Relaxed surfaces of Nb3S6Ga (Cm)

Miller indices refer to the conventional cell with roughly a = 5.8 Å, b = 10.0 Å, c = 6.7 Å, beta = 106.7°. A slab's termination, or an adsorbate's site, needn't be the most stable one. Unless it was free, the lattice is the bulk crystal's, which may come from another functional.

A (001) slab (4 Ga, 12 Nb and 24 S atoms), relaxed in r2SCAN with the first 14 atoms held:
40
Lattice="-2.9042 5.0343 0 -8.7125 -5.0343 0 0 0 28.1392" pbc="T T F"
S -9.726 0 12.717
S -3.918 0 12.717
S -9.672 -3.366 12.773
S -6.768 -1.668 12.773
S -6.768 1.668 12.773
S -3.863 3.366 12.773
Ga -11.6 0 14.07
Ga -5.792 0 14.07
S -8.724 -1.67 16.265
S -2.916 -1.67 16.265
S -5.824 0 16.337
S -0.016 0 16.337
S -8.724 1.67 16.265
S -2.916 1.67 16.265
Ga -5.809 -0.005 7.825
S -6.789 -1.659 9.608
S -9.702 -0.007 9.614
S -3.895 0.007 9.609
S -6.784 1.665 9.605
S -0.973 1.659 9.615
S -3.873 3.369 9.613
Nb -7.756 -3.351 11.139
Nb -4.854 -1.688 11.15
Nb -4.846 1.705 11.149
Nb -1.941 3.332 11.138
Nb -7.769 0.003 11.163
Nb -1.94 -0.003 11.154
Nb -6.814 -1.729 17.839
Nb -9.629 -0.007 17.839
Nb -3.835 0.007 17.831
Nb -6.82 1.714 17.834
Nb -1.007 1.733 17.828
Nb -3.917 3.317 17.823
S -5.825 -0.004 19.316
S -0.02 0.004 19.33
S -5.818 -3.359 19.394
S -8.72 -1.683 19.399
S -2.919 -1.67 19.407
S -2.916 1.678 19.412
Ga -1.868 -0.001 21.13

A (001) slab (2 Ga, 6 Nb and 12 S atoms), relaxed in r2SCAN with the first 10 atoms held:
20
Lattice="5.8084 0 0 -2.9042 5.0343 0 0 0 25.9438" pbc="T T F"
S 3.83 0 10.522
S 0.98 1.668 10.577
S -1.924 3.366 10.577
Ga 1.956 0 11.874
S 1.924 0 14.142
S 4.832 1.67 14.07
S 1.928 3.364 14.07
Nb 3.909 0 15.636
Nb 0.933 1.719 15.629
Nb 3.837 3.315 15.629
S 3.855 0 7.427
S 0.966 1.662 7.427
S -1.938 3.372 7.427
Nb 2.903 1.701 8.94
Nb -0.001 3.334 8.94
Nb 5.79 0 8.955
S 1.916 0 17.148
S 4.832 1.675 17.216
S 1.928 3.359 17.216
Ga 0.057 0 18.919
